Relaxed structures from a DFT study of SiF3I adsorbed on Ni/Si-terminated NiSi(010) (axes b < a < c)

They can include metastable forms and reference structures, such as a clean host or a free molecule. Learned potentials proposed many of the starting structures, and made any amorphous part.

A slab (F3INi40Si41), relaxed in rev-vdW-DF2 with the first 32 atoms held:
85
Lattice="11.2008 0 0 -5.6004 10.3126 0 0 0 25" pbc="T T F"
Ni 1.742 0.04 6
Ni 7.342 0.04 6
Si -0.473 0.931 6
Si 5.128 0.931 6
Ni 1.058 2.618 6
Ni 6.659 2.618 6
Si 3.273 3.509 6
Si 8.873 3.509 6
Ni 1.742 5.196 6
Ni 7.343 5.196 6
Si -0.473 6.087 6
Si 5.128 6.087 6
Ni 1.058 7.774 6
Ni 6.659 7.774 6
Si -2.328 8.666 6
Si 3.273 8.666 6
Si 2.328 1.647 7.682
Si 7.928 1.647 7.682
Ni -1.058 2.538 7.682
Ni 4.542 2.538 7.682
Si 0.473 4.225 7.682
Si 6.073 4.225 7.682
Ni -1.742 5.117 7.682
Ni 3.858 5.117 7.682
Si -3.273 6.803 7.682
Si 2.328 6.803 7.682
Ni -1.058 7.695 7.682
Ni 4.542 7.695 7.682
Si 0.473 9.382 7.682
Si 6.073 9.382 7.682
Ni -1.742 10.273 7.682
Ni 3.858 10.273 7.682
Si -0.458 0.936 9.343
Si 5.137 0.952 9.349
Ni 1.063 2.631 9.349
Si 8.852 3.514 9.343
Si -0.451 6.099 9.338
Si -2.339 8.67 9.345
Si 3.261 8.677 9.347
Ni 1.744 0.05 9.355
Ni 7.342 0.058 9.368
Ni 6.655 2.634 9.353
Si 3.277 3.513 9.361
Ni 1.754 5.203 9.357
Ni 7.339 5.202 9.37
Si 5.137 6.083 9.357
Ni 1.06 7.789 9.356
Ni 6.653 7.785 9.354
Si 2.319 1.645 11.047
Ni -1.075 2.544 10.99
Si 0.465 4.217 11.03
Ni -1.721 5.135 10.993
Ni 3.885 5.114 11.046
Si -3.262 6.812 11.033
Si 2.342 6.791 11.044
Ni -1.078 7.702 11.023
Ni 4.529 7.703 11.013
Si 0.464 9.366 11.032
Si 6.058 9.384 11.036
Ni -1.732 10.285 11.001
Ni 3.868 10.292 11.019
Si 7.916 1.67 11.076
Ni 4.525 2.539 11.06
Si 6.086 4.176 11.077
Ni 1.729 0.074 12.583
Ni 7.344 0.058 12.569
Si 5.216 0.885 12.635
Ni 1.028 2.652 12.588
Ni 1.722 5.227 12.581
Ni 7.37 5.236 12.562
Si 5.228 6.092 12.639
Ni 1.059 7.802 12.577
Ni 6.67 7.824 12.577
Si -0.414 0.91 12.667
Ni 6.701 2.653 12.721
Si 3.155 3.483 12.674
Si 8.864 3.512 12.651
Si -0.406 6.067 12.657
Si 3.197 8.636 12.661
Si -2.397 8.66 12.671
I 5.988 3.053 15.476
F 7.984 5.733 15.727
F 9.211 3.529 16.224
Si 7.852 4.314 16.415
F 7.614 4.533 17.963

A slab (F3INi40Si41), relaxed in rev-vdW-DF2 with the first 32 atoms held:
85
Lattice="11.2008 0 0 -5.6004 10.3126 0 0 0 25" pbc="T T F"
Ni 1.742 0.04 6
Ni 7.342 0.04 6
Si -0.473 0.931 6
Si 5.128 0.931 6
Ni 1.058 2.618 6
Ni 6.659 2.618 6
Si 3.273 3.509 6
Si 8.873 3.509 6
Ni 1.742 5.196 6
Ni 7.343 5.196 6
Si -0.473 6.087 6
Si 5.128 6.087 6
Ni 1.058 7.774 6
Ni 6.659 7.774 6
Si -2.328 8.666 6
Si 3.273 8.666 6
Si 2.328 1.647 7.682
Si 7.928 1.647 7.682
Ni -1.058 2.538 7.682
Ni 4.542 2.538 7.682
Si 0.473 4.225 7.682
Si 6.073 4.225 7.682
Ni -1.742 5.117 7.682
Ni 3.858 5.117 7.682
Si -3.273 6.803 7.682
Si 2.328 6.803 7.682
Ni -1.058 7.695 7.682
Ni 4.542 7.695 7.682
Si 0.473 9.382 7.682
Si 6.073 9.382 7.682
Ni -1.742 10.273 7.682
Ni 3.858 10.273 7.682
Si 5.144 0.937 9.342
Si 8.861 3.51 9.343
Ni 7.342 5.205 9.346
Si -0.445 6.092 9.339
Si -2.347 8.677 9.336
Ni 7.354 0.047 9.352
Ni 1.742 0.05 9.355
Si -0.461 0.942 9.35
Ni 1.061 2.64 9.371
Ni 6.66 2.63 9.355
Si 3.268 3.53 9.351
Ni 1.751 5.208 9.353
Si 5.125 6.094 9.361
Ni 1.068 7.785 9.371
Ni 6.649 7.786 9.357
Si 3.271 8.662 9.36
Si 2.333 1.627 11.034
Si 7.941 1.647 11.042
Ni 4.534 2.548 11.003
Ni -1.068 2.553 11.022
Si 6.088 4.219 11.042
Ni -1.729 5.125 10.98
Si -3.262 6.8 11.027
Ni -1.076 7.711 10.985
Si 0.462 9.392 11.029
Si 6.06 9.369 11.045
Ni -1.72 10.283 11.018
Ni 3.872 10.28 11.024
Si 0.476 4.252 11.073
Ni 3.882 5.123 11.067
Si 2.312 6.753 11.082
Ni 4.515 7.692 11.054
Ni 1.744 0.064 12.581
Ni 7.323 0.084 12.582
Ni 1.051 2.64 12.569
Ni 6.671 2.655 12.585
Si 3.168 3.47 12.612
Ni 7.381 5.229 12.584
Ni 1.02 7.812 12.566
Ni 6.69 7.812 12.582
Si -0.396 0.903 12.661
Si 5.193 0.93 12.666
Si 8.816 3.483 12.675
Ni 1.683 5.229 12.724
Si -0.486 6.094 12.653
Si 5.261 6.071 12.658
Si -2.382 8.644 12.663
Si 3.16 8.664 12.651
I 2.272 5.981 15.391
F 1.13 2.935 16.134
F 3.698 3.026 16.055
Si 2.396 3.809 16.498
F 2.439 3.997 18.069

A slab (F3INi40Si41), relaxed in rev-vdW-DF2 with the first 32 atoms held:
85
Lattice="11.2008 0 0 -5.6004 10.3126 0 0 0 25" pbc="T T F"
Ni 1.742 0.04 6
Ni 7.342 0.04 6
Si -0.473 0.931 6
Si 5.128 0.931 6
Ni 1.058 2.618 6
Ni 6.659 2.618 6
Si 3.273 3.509 6
Si 8.873 3.509 6
Ni 1.742 5.196 6
Ni 7.343 5.196 6
Si -0.473 6.087 6
Si 5.128 6.087 6
Ni 1.058 7.774 6
Ni 6.659 7.774 6
Si -2.328 8.666 6
Si 3.273 8.666 6
Si 2.328 1.647 7.682
Si 7.928 1.647 7.682
Ni -1.058 2.538 7.682
Ni 4.542 2.538 7.682
Si 0.473 4.225 7.682
Si 6.073 4.225 7.682
Ni -1.742 5.117 7.682
Ni 3.858 5.117 7.682
Si -3.273 6.803 7.682
Si 2.328 6.803 7.682
Ni -1.058 7.695 7.682
Ni 4.542 7.695 7.682
Si 0.473 9.382 7.682
Si 6.073 9.382 7.682
Ni -1.742 10.273 7.682
Ni 3.858 10.273 7.682
Si 5.144 0.936 9.342
Si 8.861 3.51 9.343
Ni 7.342 5.205 9.346
Si -0.445 6.093 9.339
Si -2.347 8.677 9.336
Ni 7.353 0.047 9.352
Ni 1.742 0.05 9.355
Si -0.461 0.942 9.351
Ni 1.061 2.64 9.371
Ni 6.66 2.63 9.355
Si 3.268 3.53 9.351
Ni 1.75 5.208 9.353
Si 5.126 6.093 9.361
Ni 1.068 7.785 9.371
Ni 6.649 7.786 9.357
Si 3.27 8.662 9.359
Si 2.334 1.627 11.033
Si 7.941 1.646 11.043
Ni 4.534 2.547 11.002
Ni -1.068 2.553 11.022
Si 6.088 4.219 11.043
Ni -1.729 5.125 10.98
Si -3.263 6.8 11.027
Ni -1.076 7.711 10.986
Si 0.462 9.391 11.029
Si 6.06 9.369 11.044
Ni -1.72 10.283 11.018
Ni 3.872 10.28 11.024
Si 0.476 4.252 11.072
Ni 3.882 5.123 11.067
Si 2.312 6.753 11.082
Ni 4.516 7.692 11.052
Ni 1.744 0.064 12.58
Ni 7.324 0.083 12.582
Ni 1.052 2.64 12.569
Ni 6.671 2.655 12.585
Si 3.169 3.47 12.613
Ni 7.38 5.23 12.584
Ni 1.021 7.812 12.567
Ni 6.689 7.812 12.583
Si -0.396 0.903 12.661
Si 5.194 0.93 12.666
Si 8.815 3.484 12.675
Ni 1.683 5.229 12.723
Si -0.485 6.093 12.652
Si 5.259 6.072 12.659
Si -2.383 8.645 12.663
Si 3.162 8.662 12.652
I 2.265 5.969 15.4
F 3.537 2.946 16.076
F 0.965 2.972 16.077
Si 2.259 3.784 16.488
F 2.263 3.958 18.06

A slab (F3INi40Si41), relaxed in rev-vdW-DF2 with the first 32 atoms held:
85
Lattice="11.2008 0 0 -5.6004 10.3126 0 0 0 25" pbc="T T F"
Ni 1.742 0.04 6
Ni 7.342 0.04 6
Si -0.473 0.931 6
Si 5.128 0.931 6
Ni 1.058 2.618 6
Ni 6.659 2.618 6
Si 3.273 3.509 6
Si 8.873 3.509 6
Ni 1.742 5.196 6
Ni 7.343 5.196 6
Si -0.473 6.087 6
Si 5.128 6.087 6
Ni 1.058 7.774 6
Ni 6.659 7.774 6
Si -2.328 8.666 6
Si 3.273 8.666 6
Si 2.328 1.647 7.682
Si 7.928 1.647 7.682
Ni -1.058 2.538 7.682
Ni 4.542 2.538 7.682
Si 0.473 4.225 7.682
Si 6.073 4.225 7.682
Ni -1.742 5.117 7.682
Ni 3.858 5.117 7.682
Si -3.273 6.803 7.682
Si 2.328 6.803 7.682
Ni -1.058 7.695 7.682
Ni 4.542 7.695 7.682
Si 0.473 9.382 7.682
Si 6.073 9.382 7.682
Ni -1.742 10.273 7.682
Ni 3.858 10.273 7.682
Si -0.457 0.933 9.343
Ni 1.063 2.63 9.348
Si 8.85 3.515 9.341
Si -0.451 6.1 9.336
Si -2.339 8.67 9.345
Si 3.264 8.675 9.35
Ni 1.744 0.048 9.357
Ni 7.343 0.058 9.37
Si 5.136 0.953 9.351
Ni 6.655 2.634 9.354
Si 3.277 3.514 9.361
Ni 1.754 5.204 9.357
Ni 7.338 5.203 9.37
Si 5.136 6.085 9.355
Ni 1.061 7.789 9.354
Ni 6.652 7.786 9.352
Si 2.314 1.642 11.046
Ni -1.07 2.545 10.982
Si 0.463 4.223 11.027
Ni -1.723 5.137 10.989
Ni 3.886 5.118 11.047
Si -3.266 6.812 11.034
Si 2.341 6.794 11.045
Ni -1.08 7.701 11.023
Ni 4.529 7.698 11.02
Si 0.468 9.359 11.031
Si 6.058 9.379 11.04
Ni -1.731 10.284 11.006
Ni 3.869 10.29 11.021
Si 7.924 1.675 11.075
Ni 4.521 2.542 11.066
Si 6.088 4.177 11.079
Ni 1.727 0.073 12.584
Ni 7.352 0.059 12.567
Si 5.237 0.895 12.606
Ni 1.021 2.655 12.585
Ni 1.714 5.234 12.582
Ni 7.373 5.231 12.569
Ni 1.059 7.802 12.582
Ni 6.671 7.819 12.585
Si -0.416 0.909 12.669
Ni 6.715 2.656 12.725
Si 3.143 3.494 12.661
Si 8.882 3.515 12.656
Si -0.415 6.07 12.662
Si 5.23 6.086 12.652
Si 3.2 8.633 12.668
Si -2.399 8.658 12.671
I 6.136 3.373 15.397
F 4.793 0.377 16.054
F 7.364 0.353 16.101
Si 6.08 1.19 16.488
F 6.051 1.366 18.06

A slab (F3INi40Si41), relaxed in rev-vdW-DF2 with the first 32 atoms held:
85
Lattice="11.2008 0 0 -5.6004 10.3126 0 0 0 25" pbc="T T F"
Ni 1.742 0.04 6
Ni 7.342 0.04 6
Si -0.473 0.931 6
Si 5.128 0.931 6
Ni 1.058 2.618 6
Ni 6.659 2.618 6
Si 3.273 3.509 6
Si 8.873 3.509 6
Ni 1.742 5.196 6
Ni 7.343 5.196 6
Si -0.473 6.087 6
Si 5.128 6.087 6
Ni 1.058 7.774 6
Ni 6.659 7.774 6
Si -2.328 8.666 6
Si 3.273 8.666 6
Si 2.328 1.647 7.682
Si 7.928 1.647 7.682
Ni -1.058 2.538 7.682
Ni 4.542 2.538 7.682
Si 0.473 4.225 7.682
Si 6.073 4.225 7.682
Ni -1.742 5.117 7.682
Ni 3.858 5.117 7.682
Si -3.273 6.803 7.682
Si 2.328 6.803 7.682
Ni -1.058 7.695 7.682
Ni 4.542 7.695 7.682
Si 0.473 9.382 7.682
Si 6.073 9.382 7.682
Ni -1.742 10.273 7.682
Ni 3.858 10.273 7.682
Si -0.458 0.935 9.343
Si 5.138 0.952 9.349
Ni 1.063 2.631 9.349
Si 8.852 3.514 9.343
Si -0.451 6.099 9.338
Si -2.34 8.67 9.345
Si 3.261 8.677 9.348
Ni 1.744 0.05 9.355
Ni 7.342 0.058 9.368
Ni 6.655 2.634 9.353
Si 3.278 3.513 9.361
Ni 1.754 5.203 9.357
Ni 7.339 5.202 9.37
Si 5.137 6.083 9.357
Ni 1.06 7.788 9.356
Ni 6.653 7.785 9.354
Si 2.319 1.645 11.047
Ni -1.074 2.544 10.989
Si 0.465 4.217 11.03
Ni -1.721 5.135 10.993
Ni 3.885 5.114 11.046
Si -3.262 6.812 11.033
Si 2.342 6.79 11.044
Ni -1.078 7.702 11.023
Ni 4.529 7.702 11.014
Si 0.464 9.366 11.032
Si 6.058 9.383 11.036
Ni -1.732 10.284 11.001
Ni 3.868 10.292 11.019
Si 7.916 1.669 11.076
Ni 4.525 2.539 11.06
Si 6.086 4.176 11.077
Ni 1.729 0.074 12.583
Ni 7.344 0.057 12.569
Si 5.215 0.885 12.634
Ni 1.028 2.652 12.588
Si 8.864 3.512 12.649
Ni 1.722 5.227 12.581
Ni 7.37 5.235 12.563
Si 5.228 6.092 12.64
Ni 1.059 7.801 12.577
Ni 6.67 7.823 12.578
Si -0.414 0.91 12.667
Ni 6.701 2.653 12.721
Si 3.156 3.483 12.675
Si -0.406 6.067 12.657
Si 3.197 8.636 12.661
Si -2.397 8.66 12.671
I 5.998 3.043 15.479
F 8.04 5.686 15.743
F 9.235 3.457 16.206
Si 7.89 4.262 16.416
F 7.668 4.468 17.969
